Relaxed structures from a DFT study of these cases:
- an O vacancy with added N near the interface of amorphous Al2O3 on amorphous InGaZnO4
- an O vacancy near the interface of amorphous Al2O3 on amorphous InGaZnO4

They can include metastable forms and reference structures, such as a clean host or a free molecule. Learned potentials proposed many of the starting structures, and made any amorphous part.

A periodic cell (Al52Ga20In20NO157Zn20, net moment 1 μB), relaxed in r2SCAN:
270
Lattice="11 0 0 0 11 0 0 0 25.6374" pbc="T T T"
O 7.582 9.478 0.216
O 0.294 9.911 0.219
Ga 8.303 3.743 0.315
In 2.573 3.948 0.491
Zn 6.971 0.252 0.696
Zn 3.573 0.544 0.701
O 5.714 7.174 0.656
In 9.422 9.093 1.045
Ga 5.695 5.29 1.076
O 8.969 5.32 1.093
In 3.584 7.508 1.08
O 1.397 7.718 1.138
O 5.848 3.225 1.167
In 10.95 6.142 1.193
O 3.841 5.381 1.311
O 3.085 2.211 1.639
O 9.094 2.651 1.599
Zn 10.996 2.883 1.638
O 3.353 9.803 1.584
O 0.412 0.959 1.73
Zn 1.475 9.654 1.83
O 0.93 4.462 2.178
O 5.815 0.286 2.341
O 8.782 10.614 2.431
O 9.633 7.546 2.525
Ga 5.795 2.119 2.569
O 6.392 5.546 2.858
Zn 8.439 5.818 2.95
Ga 10.357 0.304 3.072
O 4.302 7.689 3.08
Ga 2.837 2.033 3.433
Zn 8.855 2.884 3.498
O 0.387 9.729 3.471
In 4.269 9.876 3.482
O 1.036 6.712 3.68
O 7.168 2.09 3.799
O 4.59 2.687 3.878
Zn 4.975 4.7 3.967
Ga 1.323 4.871 3.967
Ga 10.728 7.984 3.957
O 2.895 0.36 4.127
In 7.369 10.924 4.111
O 9.362 4.555 4.244
Zn 2.861 7.114 4.244
In 6.034 7.319 4.282
O 1.621 3.007 4.356
O 10.101 1.47 4.466
O 3.189 5.189 4.55
O 6.023 9.386 4.45
O 7.935 6.896 4.97
Zn 1.586 10.203 5.01
O 2.935 8.838 5.078
O 8.767 10.071 5.446
Ga 5.693 2.433 5.496
O 6.165 4.234 5.51
Zn 0.102 2.962 5.641
O 10.652 8.135 5.752
O 6.562 0.895 5.905
O 0.832 4.919 5.886
In 8.278 4.995 5.946
O 5.041 6.828 6.099
In 2.766 4.059 6.375
In 9.758 0.553 6.467
O 4.113 2.341 6.56
In 8.667 8.248 6.566
Zn 0.279 6.548 6.729
O 0.812 10.763 6.699
In 3.858 8.316 6.883
O 9.691 2.64 6.991
Zn 2.704 0.947 7.074
O 1.461 2.529 7.148
O 4.091 10.426 7.258
Zn 5.628 5.399 7.355
O 9.395 6.312 7.369
O 1.734 7.703 7.569
In 6.322 10.831 7.626
O 7.008 8.813 7.722
O 7.412 4.451 7.762
Ga 0.802 9.308 7.864
O 3.978 4.52 8.007
O 8.405 0.424 8.111
In 8.056 2.567 8.466
Ga 4.387 2.728 8.519
O 6.055 1.908 8.589
O 10.091 9.066 8.555
In 0.225 3.057 8.776
Zn 8.497 5.53 9.009
O 4.169 8.348 8.971
O 3.292 1.197 9.102
Ga 3.855 10.249 9.176
O 5.92 6.084 9.252
O 1.936 9.781 9.325
O 10.923 1.121 9.502
Zn 2.289 7.647 9.537
O 9.406 3.815 9.592
In 6.277 8.142 9.564
O 5.674 10.438 9.708
O 1.734 3.906 9.905
In 9.318 10.951 9.955
Zn 1.613 0.519 10.106
Ga 9.98 7.907 10.053
O 8.333 7.074 10.187
Ga 4.705 5.266 10.348
O 0.512 6.977 10.302
O 4.557 3.392 10.358
Zn 6.066 1.281 10.5
O 8.036 1.535 10.563
O 3.224 6.439 10.732
Ga 2.871 2.989 11.114
O 9.779 9.383 11.233
In 1.313 5.401 11.466
O 2.145 1.413 11.684
In 9.152 2.926 11.653
O 5.981 8.379 11.665
O 3.483 9.379 11.826
Zn 7.395 6.449 11.949
O 10.948 3.805 12.028
O 5.403 5.879 12.033
Ga 4.296 7.52 11.955
O 5.287 1.05 12.217
O 8.04 4.613 12.333
Zn 5.291 10.13 12.34
O 2.842 4.228 12.44
O 10.124 1.202 12.746
Ga 9.863 8.922 13.005
Ga 0.952 1.309 13.064
O 8.366 7.73 13.219
Ga 2.375 9.182 13.297
Zn 4.273 4.921 13.447
O 0.614 8.313 13.359
O 3.335 7.39 13.511
O 0.801 5.637 13.583
Ga 5.868 1.95 13.656
O 7.734 2.227 13.762
Al 0.092 4.066 13.756
O 5.734 3.746 13.92
Al 7.541 4.074 13.941
O 1.508 10.782 13.913
O 6.333 10.094 14.129
O 1.031 2.68 14.27
Ga 7.133 8.454 14.371
O 9.491 9.93 14.48
N 9.447 4.288 14.591
Al 0.718 7.02 14.578
In 9.221 1.041 14.696
O 7.291 5.597 14.952
O 3.081 9.256 15.12
Al 3.662 7.538 15.333
O 5.269 1.411 15.367
O 4.103 5.699 15.364
O 5.694 7.614 15.36
Al 8.978 5.881 15.506
O 10.166 7.217 15.459
Al 1.883 10.436 15.662
Al 6.16 10.912 15.707
O 1.964 6.796 15.759
O 3.024 3.41 15.869
Al 5.782 5.762 15.921
Al 9.772 8.936 15.95
Al 1.334 2.555 16.052
Al 2.466 5.081 16.126
O 8.03 8.475 16.119
O 7.809 0.341 16.206
O 10.431 1.952 16.216
O 2.128 1.013 16.314
Al 4.572 2.757 16.399
O 0.641 4.26 16.425
O 0.386 9.64 16.374
Al 9.811 3.511 16.833
O 5.735 4.094 16.757
O 5.514 9.761 16.864
Al 6.513 8.2 17.016
O 8.907 5.097 17.101
O 8.058 2.806 17.262
O 3.93 7.685 17.318
O 6.6 6.372 17.464
Al 7.266 4.348 17.618
O 2.664 10.168 17.685
Al 7.906 1.144 17.779
O 4.262 1.913 17.914
O 2.577 5.231 17.892
Al 4.141 9.333 17.86
O 1.462 2.521 18.14
Al 0.914 9.565 18.098
Al 2.591 1.046 18.151
Al 2.734 6.895 18.37
Al 1.134 4.317 18.523
O 10.236 3.441 18.61
O 1.347 7.934 18.573
O 10.155 9.057 18.617
O 6.492 0.54 18.655
O 6.837 8.51 18.75
O 9.341 0.803 18.761
O 0.831 0.169 18.915
Al 10.895 1.784 18.886
O 0.071 5.711 18.867
Al 7.22 6.771 19.178
O 7.496 4.708 19.345
Al 9.443 5.011 19.318
Al 10.681 7.402 19.3
O 8.943 6.788 19.416
Al 5.103 1.501 19.464
O 4.567 9.332 19.63
Al 9.48 10.289 19.691
Al 6.394 9.972 19.802
O 3.331 0.858 19.886
O 3.461 6.757 19.974
O 1.856 4.252 20.315
O 5.955 6.372 20.365
O 5.978 2.788 20.451
O 7.99 10.224 20.549
O 0.449 1.873 20.596
Al 0.988 0.14 20.795
Al 6.149 4.605 20.794
Al 4.858 7.754 20.762
O 5.559 0.342 20.882
O 2.085 9.719 20.871
O 9.801 4.661 21.014
Al 2.949 5.46 21.045
O 0.134 7.423 21.019
Al 3.772 10.451 20.965
O 10.439 10.343 21.131
Al 1.343 3.031 21.493
O 6.22 8.77 21.46
O 4.374 4.554 21.624
Al 6.59 1.642 21.819
Al 1.684 8.138 21.794
Al 0.093 5.755 21.87
O 3.642 8.251 22.026
O 1.87 6.269 22.185
Al 7.595 9.612 22.158
O 8.257 2.324 22.254
O 7.186 4.844 22.306
Al 8.852 4.166 22.424
O 2.714 2.425 22.494
O 1.029 0.381 22.603
O 0.526 4.006 22.677
O 3.886 10.92 22.777
Al 4.149 3.363 22.919
Al 10.608 10.201 22.917
O 6.987 0.096 23.025
O 9.056 9.059 23.018
O 5.619 2.398 23.128
O 9.808 5.92 23.134
Al 2.494 0.84 23.335
O 0.756 8.796 23.287
O 5.026 6.415 23.604
Al 4.158 7.89 23.649
Al 6.582 5.748 23.716
Al 9.288 7.444 23.787
Al 5.358 10.812 23.768
Al 8.7 1.699 23.874
O 9.995 0.519 24.2
O 9.324 3.524 24.195
O 7.585 7.149 24.201
Al 0.102 3.953 24.348
O 5.373 9.105 24.261
O 4.062 3.474 24.683
O 2.839 8.036 24.772
O 2.173 0.552 24.997
Al 5.719 2.642 25.021
Al 1.054 8.37 25.025
O 6.704 4.592 25.093
O 5.208 0.809 25.239
O 7.509 1.948 25.186
O 0.995 5.166 25.234
Al 6.573 8.211 25.212
O 0.591 2.583 25.342
O 10.266 7.657 25.254
Al 0.456 0.747 25.5

A periodic cell (Al52Ga20In20NO157Zn20, net moment 1 μB), relaxed in r2SCAN:
270
Lattice="11 0 0 0 11 0 0 0 25.6374" pbc="T T T"
O 7.581 9.479 0.225
O 0.288 9.91 0.231
Ga 8.306 3.746 0.317
In 2.572 3.949 0.497
Zn 6.967 0.253 0.702
Zn 3.562 0.544 0.699
O 5.714 7.178 0.668
In 9.421 9.091 1.049
Ga 5.695 5.292 1.083
O 8.971 5.323 1.1
In 3.583 7.51 1.089
O 1.395 7.718 1.147
O 5.839 3.224 1.177
In 10.95 6.141 1.19
O 3.84 5.383 1.32
O 3.079 2.208 1.646
O 9.092 2.656 1.608
Zn 10.995 2.885 1.642
O 3.349 9.808 1.595
O 0.408 0.96 1.738
Zn 1.471 9.653 1.839
O 0.93 4.464 2.183
O 5.818 0.284 2.356
O 8.781 10.611 2.444
O 9.634 7.547 2.53
Ga 5.793 2.118 2.576
O 6.393 5.549 2.867
Zn 8.44 5.819 2.954
Ga 10.354 0.307 3.081
O 4.302 7.695 3.09
Ga 2.836 2.032 3.441
Zn 8.852 2.887 3.505
O 0.386 9.733 3.482
In 4.267 9.881 3.49
O 1.036 6.713 3.691
O 7.163 2.094 3.81
O 4.588 2.688 3.887
Zn 4.975 4.702 3.972
Ga 1.324 4.873 3.973
Ga 10.727 7.986 3.961
O 2.895 0.364 4.146
In 7.367 10.926 4.121
Zn 2.86 7.116 4.25
O 9.36 4.557 4.254
In 6.032 7.323 4.291
O 1.622 3.01 4.364
O 10.1 1.473 4.479
O 6.018 9.39 4.469
O 3.191 5.192 4.558
O 7.934 6.902 4.977
Zn 1.581 10.203 5.023
O 2.931 8.839 5.088
Ga 5.698 2.438 5.501
O 6.165 4.24 5.52
O 8.765 10.077 5.46
Zn 0.102 2.964 5.647
O 10.652 8.139 5.757
O 6.575 0.907 5.921
O 0.834 4.921 5.895
In 8.274 5.002 5.953
O 5.045 6.829 6.114
In 2.771 4.06 6.38
In 9.756 0.556 6.482
O 4.122 2.343 6.572
In 8.667 8.249 6.569
Zn 0.281 6.552 6.732
O 0.812 10.765 6.715
In 3.86 8.319 6.886
O 9.698 2.642 7.01
Zn 2.711 0.95 7.075
O 1.467 2.53 7.154
O 4.095 10.43 7.264
Zn 5.626 5.398 7.372
O 9.397 6.318 7.374
O 1.732 7.708 7.584
In 6.326 10.838 7.636
O 7.01 8.82 7.723
O 7.416 4.457 7.773
Ga 0.808 9.315 7.886
O 3.974 4.52 8.02
O 8.406 0.434 8.133
In 8.058 2.577 8.486
Ga 4.385 2.732 8.535
O 6.058 1.919 8.614
O 10.099 9.085 8.582
In 0.22 3.058 8.775
Zn 8.506 5.539 9.019
O 4.172 8.348 8.975
O 3.293 1.199 9.108
Ga 3.858 10.252 9.179
O 5.924 6.079 9.273
O 1.946 9.783 9.345
O 10.926 1.131 9.527
Zn 2.3 7.634 9.544
O 9.41 3.825 9.611
In 6.277 8.142 9.556
O 5.674 10.44 9.714
O 1.7 3.917 9.93
In 9.324 10.957 9.976
Zn 1.619 0.526 10.114
Ga 9.99 7.929 10.08
O 8.342 7.096 10.182
O 0.515 6.989 10.32
O 4.538 3.393 10.38
Ga 4.713 5.264 10.378
Zn 6.074 1.277 10.512
O 8.046 1.542 10.594
O 3.228 6.438 10.75
Ga 2.846 3.003 11.128
O 9.802 9.401 11.269
In 1.281 5.412 11.49
O 2.142 1.417 11.698
In 9.145 2.949 11.678
O 6.008 8.363 11.66
Zn 7.406 6.506 11.935
O 3.514 9.365 11.86
Ga 4.312 7.518 11.967
O 10.923 3.813 12.097
O 5.401 5.877 12.065
O 5.367 1.026 12.253
O 8.018 4.646 12.306
Zn 5.327 10.107 12.37
O 2.792 4.232 12.459
O 10.116 1.208 12.808
Ga 9.888 8.944 13.048
Ga 0.959 1.289 13.087
O 8.392 7.747 13.236
Ga 2.393 9.16 13.319
O 0.629 8.306 13.399
Zn 4.186 4.978 13.471
O 3.362 7.356 13.531
O 0.802 5.646 13.61
Ga 5.899 1.937 13.697
Al 0.145 4.053 13.817
Al 7.356 4.144 13.826
O 7.776 2.36 13.862
O 5.629 3.735 13.872
O 1.537 10.765 13.924
O 6.364 10.091 14.155
O 1.053 2.638 14.31
Ga 7.191 8.468 14.413
O 9.508 9.932 14.537
Al 0.721 7.015 14.625
In 9.278 1.069 14.775
N 9.701 4.238 14.962
O 7.374 5.497 15.008
O 3.127 9.247 15.123
O 5.307 1.406 15.393
O 4.134 5.697 15.397
Al 3.687 7.528 15.356
O 5.755 7.578 15.362
O 10.182 7.21 15.532
Al 9.032 5.845 15.652
Al 1.933 10.429 15.673
Al 6.186 10.902 15.734
O 1.993 6.793 15.78
O 3.063 3.409 15.875
Al 5.815 5.748 15.955
Al 9.802 8.939 16.019
Al 1.379 2.536 16.093
O 7.83 0.347 16.226
Al 2.494 5.073 16.154
O 8.055 8.475 16.164
O 2.209 1.004 16.314
O 10.511 1.871 16.368
Al 4.593 2.748 16.421
O 0.716 4.273 16.406
O 0.44 9.629 16.372
Al 9.792 3.491 16.78
O 5.756 4.081 16.772
O 5.536 9.74 16.873
Al 6.533 8.185 17.044
O 8.066 2.795 17.289
O 8.897 5.122 17.274
O 3.953 7.675 17.333
O 6.599 6.37 17.491
Al 7.265 4.322 17.675
O 2.699 10.158 17.693
Al 7.913 1.136 17.808
O 4.295 1.908 17.933
O 2.596 5.223 17.919
Al 4.168 9.319 17.882
O 1.516 2.526 18.126
Al 0.947 9.562 18.096
Al 2.626 1.039 18.16
Al 2.744 6.891 18.386
Al 1.138 4.311 18.544
O 10.286 3.449 18.576
O 1.365 7.94 18.591
O 10.158 9.058 18.576
O 6.498 0.523 18.672
O 9.343 0.791 18.78
Al 10.907 1.771 18.803
O 6.839 8.503 18.777
O 0.854 0.166 18.889
O 0.093 5.729 18.863
Al 7.226 6.763 19.214
Al 9.453 5.023 19.262
Al 10.687 7.408 19.303
O 7.465 4.707 19.393
O 8.949 6.803 19.443
Al 5.116 1.494 19.487
O 4.575 9.327 19.652
Al 9.482 10.273 19.688
Al 6.401 9.962 19.829
O 3.346 0.855 19.896
O 3.463 6.757 19.994
O 1.851 4.252 20.328
O 5.954 6.379 20.4
O 0.455 1.871 20.546
O 5.978 2.782 20.472
O 8.001 10.21 20.564
Al 0.989 0.148 20.775
Al 6.149 4.605 20.814
Al 4.858 7.753 20.786
O 5.569 0.336 20.902
O 2.089 9.726 20.876
O 9.798 4.67 20.982
O 0.139 7.436 21.021
Al 3.774 10.449 20.979
Al 2.947 5.455 21.058
O 10.455 10.323 21.116
Al 1.323 3.017 21.485
O 6.219 8.774 21.487
O 4.373 4.552 21.639
Al 6.597 1.642 21.835
Al 0.085 5.754 21.849
Al 1.685 8.142 21.799
O 3.637 8.254 22.042
O 1.86 6.264 22.192
Al 7.601 9.613 22.176
O 8.263 2.324 22.261
O 7.19 4.838 22.323
Al 8.866 4.173 22.408
O 2.703 2.431 22.498
O 1.017 0.403 22.586
O 0.492 3.986 22.668
O 3.882 10.925 22.788
Al 4.144 3.356 22.926
Al 10.614 10.206 22.908
O 6.992 0.097 23.043
O 9.066 9.062 23.026
O 5.616 2.393 23.142
O 9.803 5.92 23.119
Al 2.483 0.843 23.332
O 0.766 8.811 23.294
O 5.032 6.421 23.617
Al 6.587 5.749 23.726
Al 4.158 7.894 23.663
Al 9.291 7.442 23.785
Al 5.357 10.817 23.776
Al 8.702 1.705 23.882
O 9.998 0.521 24.204
O 9.321 3.528 24.206
O 7.589 7.152 24.21
Al 0.102 3.946 24.347
O 5.37 9.11 24.275
O 4.059 3.471 24.691
O 2.838 8.036 24.785
O 2.162 0.545 24.995
Al 5.716 2.641 25.031
Al 1.053 8.374 25.03
O 6.702 4.597 25.108
O 7.508 1.95 25.195
O 0.995 5.16 25.233
Al 6.573 8.212 25.22
O 5.206 0.809 25.252
O 0.59 2.581 25.349
O 10.271 7.653 25.253
Al 0.449 0.746 25.506

A periodic cell (Al52Ga20In20NO157Zn20, charge +1), relaxed in r2SCAN:
270
Lattice="11 0 0 0 11 0 0 0 25.6374" pbc="T T T"
O 7.569 9.487 0.228
O 0.273 9.924 0.247
Ga 8.291 3.757 0.321
In 2.566 3.96 0.504
Zn 6.954 0.26 0.695
Zn 3.547 0.546 0.697
O 5.699 7.193 0.672
Ga 5.689 5.306 1.082
O 8.966 5.333 1.098
In 3.571 7.516 1.091
In 9.406 9.095 1.056
O 5.845 3.233 1.178
In 10.942 6.152 1.181
O 1.384 7.727 1.15
O 3.835 5.389 1.336
O 3.085 2.214 1.646
O 9.083 2.665 1.608
Zn 10.987 2.904 1.649
O 3.339 9.818 1.605
O 0.41 0.98 1.748
Zn 1.461 9.653 1.846
O 0.924 4.486 2.191
O 5.821 0.291 2.362
O 8.78 10.619 2.45
O 9.636 7.555 2.545
Ga 5.783 2.124 2.574
O 6.392 5.564 2.868
Zn 8.442 5.826 2.95
Ga 10.354 0.315 3.078
O 4.29 7.705 3.098
Ga 2.838 2.038 3.438
Zn 8.841 2.894 3.502
O 0.387 9.743 3.497
In 4.268 9.889 3.494
O 1.04 6.729 3.732
O 7.149 2.11 3.822
O 4.587 2.702 3.89
Zn 4.968 4.712 3.96
Ga 1.33 4.886 3.98
Ga 10.726 7.999 3.981
In 7.363 10.929 4.116
O 2.913 0.381 4.171
O 9.357 4.562 4.253
Zn 2.862 7.137 4.281
In 6.031 7.332 4.282
O 1.628 3.021 4.357
O 10.093 1.479 4.477
O 6.015 9.397 4.481
O 3.196 5.206 4.579
O 7.931 6.913 4.986
Zn 1.593 10.216 5.021
O 2.951 8.859 5.125
Ga 5.729 2.443 5.482
O 6.164 4.257 5.519
O 8.759 10.061 5.451
Zn 0.119 2.952 5.636
O 10.66 8.15 5.787
O 6.599 0.912 5.933
O 0.841 4.905 5.913
In 8.264 5.008 5.941
O 5.067 6.848 6.124
In 2.788 4.059 6.387
In 9.759 0.542 6.455
O 4.154 2.346 6.58
In 8.658 8.248 6.573
Zn 0.283 6.54 6.725
O 0.812 10.764 6.716
In 3.883 8.319 6.918
O 9.734 2.62 7.02
Zn 2.749 0.938 7.074
O 1.503 2.504 7.143
Zn 5.645 5.402 7.347
O 4.14 10.427 7.314
O 9.393 6.315 7.369
O 1.757 7.689 7.579
In 6.341 10.833 7.648
O 7.42 4.431 7.771
O 7.034 8.833 7.782
Ga 0.804 9.285 7.841
O 4.003 4.527 8.035
O 8.425 0.421 8.12
In 8.08 2.557 8.472
Ga 4.42 2.72 8.515
O 6.078 1.87 8.615
O 10.109 9.071 8.591
In 0.234 3.028 8.745
Zn 8.53 5.52 8.991
O 4.2 8.345 9.031
O 3.322 1.193 9.147
Ga 3.869 10.244 9.223
O 5.95 6.112 9.257
O 1.945 9.771 9.309
Zn 2.284 7.644 9.542
O 10.903 1.156 9.613
O 9.428 3.812 9.604
In 6.306 8.152 9.618
O 5.69 10.398 9.832
O 1.737 3.84 9.911
In 9.327 10.909 9.95
Zn 1.603 0.495 10.098
Ga 10.004 7.909 10.082
O 8.337 7.076 10.185
O 4.595 3.385 10.35
Ga 4.716 5.258 10.306
O 0.511 6.935 10.278
Zn 6.097 1.319 10.525
O 8.056 1.505 10.589
O 3.233 6.417 10.723
Ga 2.913 2.917 11.095
O 9.762 9.365 11.271
In 1.322 5.342 11.415
In 9.216 2.868 11.637
O 2.153 1.36 11.694
O 3.449 9.362 11.78
Zn 7.537 6.312 11.88
Ga 4.273 7.508 11.943
O 5.972 8.448 11.949
O 5.448 5.907 11.994
O 10.925 3.811 12.113
O 5.291 1.165 12.24
O 8.084 4.527 12.344
Zn 5.136 10.273 12.273
O 2.852 4.165 12.408
O 10.106 1.164 12.812
Ga 0.951 1.261 13.067
Ga 9.846 8.885 13.055
O 8.358 7.68 13.184
O 0.641 8.31 13.287
Ga 2.37 9.193 13.287
Zn 4.231 4.956 13.386
O 0.952 5.631 13.507
O 3.353 7.383 13.504
Ga 5.904 1.937 13.737
Al 0.226 4.085 13.809
Ga 6.777 8.41 13.782
O 5.659 3.751 13.883
Al 7.39 4.09 13.864
O 1.532 10.763 13.943
O 7.785 2.327 13.973
O 6.32 10.169 14.069
O 1.03 2.604 14.288
Al 0.825 7.01 14.493
O 9.477 9.869 14.55
In 9.279 0.981 14.785
O 7.508 5.393 15.06
O 3.162 9.269 15.082
O 5.833 7.557 15.22
N 10.091 4.453 15.251
O 4.182 5.703 15.324
Al 3.717 7.549 15.322
O 5.274 1.393 15.411
O 10.366 7.231 15.422
O 2.043 6.806 15.707
Al 1.958 10.422 15.696
Al 6.178 10.871 15.691
Al 9.025 6.124 15.847
O 2.977 3.437 15.869
Al 5.867 5.709 15.877
Al 9.862 8.862 15.983
Al 1.297 2.527 16.071
O 0.48 4.355 16.109
Al 2.582 5.137 16.079
O 7.82 0.271 16.239
O 2.168 1.021 16.317
O 8.324 7.995 16.345
O 10.443 1.905 16.368
Al 4.526 2.743 16.418
O 0.448 9.647 16.384
O 5.701 4.066 16.744
O 5.585 9.65 16.788
Al 9.643 3.48 16.851
Al 6.669 8.144 16.95
O 7.979 2.788 17.301
O 3.925 7.649 17.28
O 8.834 5.127 17.355
O 6.524 6.339 17.463
Al 7.181 4.343 17.696
O 2.732 10.152 17.656
Al 7.865 1.109 17.803
O 2.453 5.228 17.839
Al 4.209 9.285 17.832
O 4.236 1.935 17.942
O 1.452 2.604 18.049
Al 0.95 9.568 18.106
Al 2.585 1.048 18.153
Al 2.713 6.888 18.354
O 6.435 0.506 18.64
O 10.248 3.463 18.585
O 1.346 7.933 18.578
O 10.187 9.086 18.637
Al 1.116 4.321 18.682
O 6.821 8.503 18.723
O 0.88 0.211 18.848
O 9.317 0.8 18.768
Al 10.874 1.783 18.784
O 0.057 5.733 18.899
Al 7.186 6.78 19.203
Al 9.395 5.046 19.28
Al 10.658 7.428 19.327
O 7.412 4.711 19.413
Al 5.076 1.497 19.487
O 8.91 6.822 19.465
O 4.551 9.317 19.62
Al 9.458 10.29 19.698
Al 6.374 9.947 19.808
O 3.301 0.867 19.898
O 3.441 6.729 19.956
O 1.869 4.243 20.356
O 5.923 6.388 20.393
O 0.462 1.904 20.51
O 5.945 2.78 20.473
O 7.97 10.221 20.548
Al 0.991 0.176 20.76
Al 6.121 4.613 20.825
Al 4.828 7.757 20.762
O 5.535 0.331 20.884
O 2.063 9.732 20.857
O 9.771 4.678 20.992
O 0.109 7.453 21.041
Al 3.756 10.452 20.964
Al 2.941 5.476 21.084
O 10.439 10.383 21.113
Al 1.314 3.006 21.518
O 6.196 8.777 21.455
O 4.361 4.566 21.655
Al 6.573 1.64 21.833
Al 1.656 8.16 21.803
Al 0.054 5.768 21.865
O 3.612 8.245 22.024
O 1.833 6.278 22.192
Al 7.575 9.615 22.162
O 8.242 2.33 22.262
O 7.165 4.847 22.329
Al 8.837 4.178 22.416
O 2.701 2.442 22.516
O 1.011 0.446 22.566
O 0.476 3.996 22.672
O 3.862 10.918 22.779
Al 4.139 3.369 22.941
Al 10.599 10.239 22.901
O 6.963 0.098 23.025
O 9.05 9.078 23.007
O 5.6 2.393 23.146
O 9.781 5.932 23.132
Al 2.476 0.847 23.334
O 0.756 8.851 23.294
O 5.009 6.429 23.624
Al 6.569 5.764 23.73
Al 4.138 7.903 23.655
Al 9.271 7.463 23.783
Al 5.337 10.823 23.772
Al 8.694 1.72 23.883
O 9.992 0.535 24.201
O 9.307 3.535 24.207
O 7.569 7.171 24.204
O 5.354 9.116 24.264
Al 0.088 3.955 24.354
O 4.056 3.483 24.704
O 2.822 8.052 24.783
O 2.147 0.544 24.993
Al 5.707 2.642 25.035
Al 1.039 8.398 25.031
O 6.695 4.614 25.112
O 7.496 1.953 25.193
O 0.989 5.168 25.233
O 10.259 7.672 25.248
Al 6.554 8.226 25.219
O 5.191 0.811 25.252
O 0.58 2.591 25.356
Al 0.439 0.758 25.515
